Relaxed surfaces of Ta7Pd3Ni18 (P21/m)

Miller indices refer to the conventional cell with roughly a = 4.6 Å, b = 5.1 Å, c = 29.8 Å, beta = 94.5°. A slab's termination, or an adsorbate's site, needn't be the most stable one. Unless it was free, the lattice is the bulk crystal's, which may come from another functional.

A (001) slab (36 Ni, 6 Pd and 14 Ta atoms), relaxed in RPBE:
56
Lattice="4.652 0 0 0 5.2667 0 0 0 42.6794" pbc="T T F"
Pd 0.784 3.95 7.202
Pd 3.104 2.638 7.475
Pd 3.104 5.262 7.475
Ta 0.779 1.317 7.744
Ta 2.189 3.95 9.648
Ni 2.198 1.317 9.752
Ni 4.571 2.634 9.752
Ni 4.571 5.266 9.752
Ni 1.397 2.643 11.833
Ni 3.69 3.95 11.821
Ni 1.397 5.257 11.833
Ta 3.725 1.317 11.86
Ni 0.558 1.317 13.949
Ni 2.874 2.638 13.949
Ta 0.543 3.95 13.939
Ni 2.874 5.262 13.949
Ni 4.367 0.004 16.058
Ta 2.042 1.317 16.064
Ni 4.367 2.629 16.058
Ni 2.037 3.95 16.057
Ni 3.532 1.317 18.172
Ni 1.204 2.638 18.172
Ta 3.529 3.95 18.169
Ni 1.204 5.262 18.172
Ni 2.696 0.004 20.283
Ta 0.37 1.317 20.285
Ni 2.696 2.629 20.283
Ni 0.369 3.95 20.283
Ni 1.861 1.317 22.396
Ni 4.186 2.637 22.396
Ta 1.86 3.95 22.395
Ni 4.186 5.263 22.396
Ni 1.026 0.005 24.508
Ta 3.353 1.317 24.51
Ni 1.026 2.629 24.508
Ni 3.35 3.95 24.508
Ni 0.193 1.317 26.623
Ni 2.515 2.637 26.622
Ta 0.188 3.95 26.615
Ni 2.515 5.263 26.622
Ni 4.008 0.005 28.731
Ta 1.688 1.317 28.741
Ni 4.008 2.629 28.731
Ni 1.672 3.95 28.73
Ni 0.834 0.01 30.846
Ni 0.834 2.623 30.846
Ta 3.158 3.95 30.819
Ni 3.193 1.317 30.858
Ni 2.312 0.001 32.927
Ni 2.312 2.632 32.927
Ni 0.032 3.95 32.927
Ta 0.042 1.317 33.031
Ta 1.452 3.95 34.936
Pd 3.778 0.005 35.204
Pd 3.778 2.628 35.204
Pd 1.447 1.317 35.477

A (001) slab with C added as an adsorbate (1 C, 72 Ni, 12 Pd and 28 Ta atoms), relaxed in RPBE with the first 96 atoms held:
113
Lattice="4.652 5.2667 0 -4.652 5.2667 0 0 0 42.6794" pbc="T T F"
Pd 0.784 3.95 5.952
Pd 0.784 9.217 5.952
Pd -1.548 2.638 6.225
Pd -1.548 5.262 6.225
Pd 3.104 5.262 6.225
Pd -1.548 7.905 6.225
Ta 0.779 1.317 6.494
Ta 0.779 6.583 6.494
Ta -2.463 3.95 8.398
Ta 2.189 3.95 8.398
Ni -0.081 2.634 8.502
Ni -0.081 5.266 8.502
Ni 4.571 5.266 8.502
Ni -2.454 6.583 8.502
Ni 2.198 6.583 8.502
Ni -0.081 7.901 8.502
Ta -0.927 1.317 10.61
Ni 1.397 2.643 10.583
Ni -0.962 3.95 10.571
Ni -3.255 5.257 10.583
Ni 1.397 5.257 10.583
Ta -0.927 6.583 10.61
Ni 1.397 7.91 10.583
Ni -0.962 9.217 10.571
Ni 0.558 1.317 12.699
Ni -1.778 2.638 12.699
Ta 0.543 3.95 12.689
Ni -1.778 5.262 12.699
Ni 2.874 5.262 12.699
Ni 0.558 6.583 12.699
Ni -1.778 7.905 12.699
Ta 0.543 9.217 12.689
Ni -0.285 2.629 14.808
Ni -2.615 3.95 14.807
Ni 2.037 3.95 14.807
Ni -0.285 5.271 14.808
Ni 4.367 5.271 14.808
Ta -2.61 6.583 14.814
Ta 2.042 6.583 14.814
Ni -0.285 7.896 14.808
Ni -1.12 1.317 16.922
Ni 1.204 2.638 16.922
Ta -1.123 3.95 16.919
Ni -3.448 5.262 16.922
Ni 1.204 5.262 16.922
Ni -1.12 6.583 16.922
Ni 1.204 7.905 16.922
Ta -1.123 9.217 16.919
Ta 0.37 1.317 19.035
Ni -1.956 2.629 19.033
Ni 0.369 3.95 19.033
Ni -1.956 5.271 19.033
Ni 2.696 5.271 19.033
Ta 0.37 6.583 19.035
Ni -1.956 7.896 19.033
Ni 0.369 9.217 19.033
Ni -0.466 2.637 21.146
Ta -2.792 3.95 21.145
Ta 1.86 3.95 21.145
Ni -0.466 5.263 21.146
Ni 4.186 5.263 21.146
Ni -2.791 6.583 21.146
Ni 1.861 6.583 21.146
Ni -0.466 7.904 21.146
Ni 1.026 2.629 23.258
Ni -1.302 3.95 23.258
Ni 3.35 3.95 23.258
Ni -3.626 5.271 23.258
Ni 1.026 5.271 23.258
Ta -1.299 6.583 23.26
Ta 3.353 6.583 23.26
Ni 1.026 7.895 23.258
Ni 0.193 1.317 25.373
Ni -2.137 2.637 25.372
Ta 0.188 3.95 25.365
Ni -2.137 5.263 25.372
Ni 2.515 5.263 25.372
Ni 0.193 6.583 25.373
Ni -2.137 7.904 25.372
Ta 0.188 9.217 25.365
Ni -0.644 2.629 27.481
Ni -2.98 3.95 27.48
Ni 1.672 3.95 27.48
Ni -0.644 5.271 27.481
Ni 4.008 5.271 27.481
Ta -2.964 6.583 27.491
Ta 1.688 6.583 27.491
Ni -0.644 7.895 27.481
Ni 0.834 2.623 29.596
Ta -1.494 3.95 29.569
Ta 3.158 3.95 29.569
Ni -3.818 5.277 29.596
Ni 0.834 5.277 29.596
Ni -1.459 6.583 29.608
Ni 3.193 6.583 29.608
Ni 0.834 7.89 29.596
Ni 0.026 3.95 31.664
Ni -2.319 5.27 31.702
Ni 2.312 5.265 31.674
Ni -2.319 7.897 31.702
Ni 2.312 7.902 31.674
Ni 0.026 9.217 31.664
Ta 0.052 1.317 31.767
Ta 0.064 6.583 31.759
Ta -3.255 3.933 33.676
Ta 1.397 3.967 33.676
Pd -0.888 2.626 33.917
Pd 3.764 5.274 33.917
Pd -0.946 5.262 34.042
Pd -0.946 7.905 34.042
Pd 1.433 6.583 34.307
Pd -3.268 6.583 34.7
C -1.439 6.583 35.403

A (001) slab with C added as an adsorbate (1 C, 72 Ni, 12 Pd and 28 Ta atoms), relaxed in RPBE with the first 96 atoms held:
113
Lattice="4.652 5.2667 0 -4.652 5.2667 0 0 0 42.6794" pbc="T T F"
Pd 0.784 3.95 5.952
Pd 0.784 9.217 5.952
Pd -1.548 2.638 6.225
Pd -1.548 5.262 6.225
Pd 3.104 5.262 6.225
Pd -1.548 7.905 6.225
Ta 0.779 1.317 6.494
Ta 0.779 6.583 6.494
Ta -2.463 3.95 8.398
Ta 2.189 3.95 8.398
Ni -0.081 2.634 8.502
Ni -0.081 5.266 8.502
Ni 4.571 5.266 8.502
Ni -2.454 6.583 8.502
Ni 2.198 6.583 8.502
Ni -0.081 7.901 8.502
Ta -0.927 1.317 10.61
Ni 1.397 2.643 10.583
Ni -0.962 3.95 10.571
Ni -3.255 5.257 10.583
Ni 1.397 5.257 10.583
Ta -0.927 6.583 10.61
Ni 1.397 7.91 10.583
Ni -0.962 9.217 10.571
Ni 0.558 1.317 12.699
Ni -1.778 2.638 12.699
Ta 0.543 3.95 12.689
Ni -1.778 5.262 12.699
Ni 2.874 5.262 12.699
Ni 0.558 6.583 12.699
Ni -1.778 7.905 12.699
Ta 0.543 9.217 12.689
Ni -0.285 2.629 14.808
Ni -2.615 3.95 14.807
Ni 2.037 3.95 14.807
Ni -0.285 5.271 14.808
Ni 4.367 5.271 14.808
Ta -2.61 6.583 14.814
Ta 2.042 6.583 14.814
Ni -0.285 7.896 14.808
Ni -1.12 1.317 16.922
Ni 1.204 2.638 16.922
Ta -1.123 3.95 16.919
Ni -3.448 5.262 16.922
Ni 1.204 5.262 16.922
Ni -1.12 6.583 16.922
Ni 1.204 7.905 16.922
Ta -1.123 9.217 16.919
Ta 0.37 1.317 19.035
Ni -1.956 2.629 19.033
Ni 0.369 3.95 19.033
Ni -1.956 5.271 19.033
Ni 2.696 5.271 19.033
Ta 0.37 6.583 19.035
Ni -1.956 7.896 19.033
Ni 0.369 9.217 19.033
Ni -0.466 2.637 21.146
Ta -2.792 3.95 21.145
Ta 1.86 3.95 21.145
Ni -0.466 5.263 21.146
Ni 4.186 5.263 21.146
Ni -2.791 6.583 21.146
Ni 1.861 6.583 21.146
Ni -0.466 7.904 21.146
Ni 1.026 2.629 23.258
Ni -1.302 3.95 23.258
Ni 3.35 3.95 23.258
Ni -3.626 5.271 23.258
Ni 1.026 5.271 23.258
Ta -1.299 6.583 23.26
Ta 3.353 6.583 23.26
Ni 1.026 7.895 23.258
Ni 0.193 1.317 25.373
Ni -2.137 2.637 25.372
Ta 0.188 3.95 25.365
Ni -2.137 5.263 25.372
Ni 2.515 5.263 25.372
Ni 0.193 6.583 25.373
Ni -2.137 7.904 25.372
Ta 0.188 9.217 25.365
Ni -0.644 2.629 27.481
Ni -2.98 3.95 27.48
Ni 1.672 3.95 27.48
Ni -0.644 5.271 27.481
Ni 4.008 5.271 27.481
Ta -2.964 6.583 27.491
Ta 1.688 6.583 27.491
Ni -0.644 7.895 27.481
Ni 0.834 2.623 29.596
Ta -1.494 3.95 29.569
Ta 3.158 3.95 29.569
Ni -3.818 5.277 29.596
Ni 0.834 5.277 29.596
Ni -1.459 6.583 29.608
Ni 3.193 6.583 29.608
Ni 0.834 7.89 29.596
Ni 2.323 5.308 31.63
Ni -2.329 7.859 31.63
Ni 0.001 3.95 31.713
Ni -2.333 5.269 31.695
Ni 2.319 7.897 31.695
Ni 0.006 9.217 31.676
Ta 0.033 1.332 31.783
Ta 0.033 6.568 31.783
Ta -3.219 3.95 33.663
Ta 1.602 3.95 33.682
Pd 3.812 5.29 33.974
Pd -0.84 7.877 33.974
Pd -0.93 2.641 34.134
Pd -0.93 5.259 34.134
Pd -3.2 6.594 34.173
Pd 1.452 6.573 34.173
C 0.174 3.95 35.13

A (001) slab with O added as an adsorbate (72 Ni, 1 O, 12 Pd and 28 Ta atoms), relaxed in RPBE with the first 96 atoms held:
113
Lattice="4.652 5.2667 0 -4.652 5.2667 0 0 0 42.6794" pbc="T T F"
Pd 0.784 3.95 5.952
Pd 0.784 9.217 5.952
Pd -1.548 2.638 6.225
Pd -1.548 5.262 6.225
Pd 3.104 5.262 6.225
Pd -1.548 7.905 6.225
Ta 0.779 1.317 6.494
Ta 0.779 6.583 6.494
Ta -2.463 3.95 8.398
Ta 2.189 3.95 8.398
Ni -0.081 2.634 8.502
Ni -0.081 5.266 8.502
Ni 4.571 5.266 8.502
Ni -2.454 6.583 8.502
Ni 2.198 6.583 8.502
Ni -0.081 7.901 8.502
Ta -0.927 1.317 10.61
Ni 1.397 2.643 10.583
Ni -0.962 3.95 10.571
Ni -3.255 5.257 10.583
Ni 1.397 5.257 10.583
Ta -0.927 6.583 10.61
Ni 1.397 7.91 10.583
Ni -0.962 9.217 10.571
Ni 0.558 1.317 12.699
Ni -1.778 2.638 12.699
Ta 0.543 3.95 12.689
Ni -1.778 5.262 12.699
Ni 2.874 5.262 12.699
Ni 0.558 6.583 12.699
Ni -1.778 7.905 12.699
Ta 0.543 9.217 12.689
Ni -0.285 2.629 14.808
Ni -2.615 3.95 14.807
Ni 2.037 3.95 14.807
Ni -0.285 5.271 14.808
Ni 4.367 5.271 14.808
Ta -2.61 6.583 14.814
Ta 2.042 6.583 14.814
Ni -0.285 7.896 14.808
Ni -1.12 1.317 16.922
Ni 1.204 2.638 16.922
Ta -1.123 3.95 16.919
Ni -3.448 5.262 16.922
Ni 1.204 5.262 16.922
Ni -1.12 6.583 16.922
Ni 1.204 7.905 16.922
Ta -1.123 9.217 16.919
Ta 0.37 1.317 19.035
Ni -1.956 2.629 19.033
Ni 0.369 3.95 19.033
Ni -1.956 5.271 19.033
Ni 2.696 5.271 19.033
Ta 0.37 6.583 19.035
Ni -1.956 7.896 19.033
Ni 0.369 9.217 19.033
Ni -0.466 2.637 21.146
Ta -2.792 3.95 21.145
Ta 1.86 3.95 21.145
Ni -0.466 5.263 21.146
Ni 4.186 5.263 21.146
Ni -2.791 6.583 21.146
Ni 1.861 6.583 21.146
Ni -0.466 7.904 21.146
Ni 1.026 2.629 23.258
Ni -1.302 3.95 23.258
Ni 3.35 3.95 23.258
Ni -3.626 5.271 23.258
Ni 1.026 5.271 23.258
Ta -1.299 6.583 23.26
Ta 3.353 6.583 23.26
Ni 1.026 7.895 23.258
Ni 0.193 1.317 25.373
Ni -2.137 2.637 25.372
Ta 0.188 3.95 25.365
Ni -2.137 5.263 25.372
Ni 2.515 5.263 25.372
Ni 0.193 6.583 25.373
Ni -2.137 7.904 25.372
Ta 0.188 9.217 25.365
Ni -0.644 2.629 27.481
Ni -2.98 3.95 27.48
Ni 1.672 3.95 27.48
Ni -0.644 5.271 27.481
Ni 4.008 5.271 27.481
Ta -2.964 6.583 27.491
Ta 1.688 6.583 27.491
Ni -0.644 7.895 27.481
Ni 0.834 2.623 29.596
Ta -1.494 3.95 29.569
Ta 3.158 3.95 29.569
Ni -3.818 5.277 29.596
Ni 0.834 5.277 29.596
Ni -1.459 6.583 29.608
Ni 3.193 6.583 29.608
Ni 0.834 7.89 29.596
Ta 0.049 1.331 31.73
Ni -2.325 2.635 31.668
Ni 2.335 2.65 31.668
Ni 0.009 3.95 31.688
Ni 2.335 5.25 31.668
Ni -2.325 5.265 31.668
Ta 0.049 6.569 31.73
Ni 0.04 9.217 31.674
Ta -3.146 3.95 33.672
Pd -0.816 2.627 33.938
Pd -0.816 5.273 33.938
Pd 3.828 5.269 33.889
Pd -0.824 7.898 33.889
Pd -3.153 6.548 34.072
Pd 1.499 6.618 34.072
Ta 1.487 3.95 34.28
O 1.805 3.95 35.998

A (001) slab (72 Ni, 12 Pd and 28 Ta atoms), relaxed in RPBE with the first 96 atoms held:
112
Lattice="4.652 5.2667 0 -4.652 5.2667 0 0 0 42.6794" pbc="T T F"
Pd 0.784 3.95 5.952
Pd 0.784 9.217 5.952
Pd -1.548 2.638 6.225
Pd -1.548 5.262 6.225
Pd 3.104 5.262 6.225
Pd -1.548 7.905 6.225
Ta 0.779 1.317 6.494
Ta 0.779 6.583 6.494
Ta -2.463 3.95 8.398
Ta 2.189 3.95 8.398
Ni -0.081 2.634 8.502
Ni -0.081 5.266 8.502
Ni 4.571 5.266 8.502
Ni -2.454 6.583 8.502
Ni 2.198 6.583 8.502
Ni -0.081 7.901 8.502
Ta -0.927 1.317 10.61
Ni 1.397 2.643 10.583
Ni -0.962 3.95 10.571
Ni -3.255 5.257 10.583
Ni 1.397 5.257 10.583
Ta -0.927 6.583 10.61
Ni 1.397 7.91 10.583
Ni -0.962 9.217 10.571
Ni 0.558 1.317 12.699
Ni -1.778 2.638 12.699
Ta 0.543 3.95 12.689
Ni -1.778 5.262 12.699
Ni 2.874 5.262 12.699
Ni 0.558 6.583 12.699
Ni -1.778 7.905 12.699
Ta 0.543 9.217 12.689
Ni -0.285 2.629 14.808
Ni -2.615 3.95 14.807
Ni 2.037 3.95 14.807
Ni -0.285 5.271 14.808
Ni 4.367 5.271 14.808
Ta -2.61 6.583 14.814
Ta 2.042 6.583 14.814
Ni -0.285 7.896 14.808
Ni -1.12 1.317 16.922
Ni 1.204 2.638 16.922
Ta -1.123 3.95 16.919
Ni -3.448 5.262 16.922
Ni 1.204 5.262 16.922
Ni -1.12 6.583 16.922
Ni 1.204 7.905 16.922
Ta -1.123 9.217 16.919
Ta 0.37 1.317 19.035
Ni -1.956 2.629 19.033
Ni 0.369 3.95 19.033
Ni -1.956 5.271 19.033
Ni 2.696 5.271 19.033
Ta 0.37 6.583 19.035
Ni -1.956 7.896 19.033
Ni 0.369 9.217 19.033
Ni -0.466 2.637 21.146
Ta -2.792 3.95 21.145
Ta 1.86 3.95 21.145
Ni -0.466 5.263 21.146
Ni 4.186 5.263 21.146
Ni -2.791 6.583 21.146
Ni 1.861 6.583 21.146
Ni -0.466 7.904 21.146
Ni 1.026 2.629 23.258
Ni -1.302 3.95 23.258
Ni 3.35 3.95 23.258
Ni -3.626 5.271 23.258
Ni 1.026 5.271 23.258
Ta -1.299 6.583 23.26
Ta 3.353 6.583 23.26
Ni 1.026 7.895 23.258
Ni 0.193 1.317 25.373
Ni -2.137 2.637 25.372
Ta 0.188 3.95 25.365
Ni -2.137 5.263 25.372
Ni 2.515 5.263 25.372
Ni 0.193 6.583 25.373
Ni -2.137 7.904 25.372
Ta 0.188 9.217 25.365
Ni -0.644 2.629 27.481
Ni -2.98 3.95 27.48
Ni 1.672 3.95 27.48
Ni -0.644 5.271 27.481
Ni 4.008 5.271 27.481
Ta -2.964 6.583 27.491
Ta 1.688 6.583 27.491
Ni -0.644 7.895 27.481
Ni 0.834 2.623 29.596
Ta -1.494 3.95 29.569
Ta 3.158 3.95 29.569
Ni -3.818 5.277 29.596
Ni 0.834 5.277 29.596
Ni -1.459 6.583 29.608
Ni 3.193 6.583 29.608
Ni 0.834 7.89 29.596
Ni 2.312 2.631 31.674
Ni 0.03 3.95 31.681
Ni -2.34 5.269 31.674
Ni 2.312 5.269 31.674
Ni 2.312 7.898 31.674
Ni 0.029 9.217 31.681
Ta 0.041 1.317 31.782
Ta 0.041 6.583 31.782
Ta -3.197 3.95 33.684
Ta 1.455 3.95 33.684
Pd -0.868 2.629 33.958
Pd -0.868 5.271 33.958
Pd 3.784 5.271 33.959
Pd -0.868 7.895 33.959
Pd -3.2 6.583 34.222
Pd 1.452 6.583 34.222
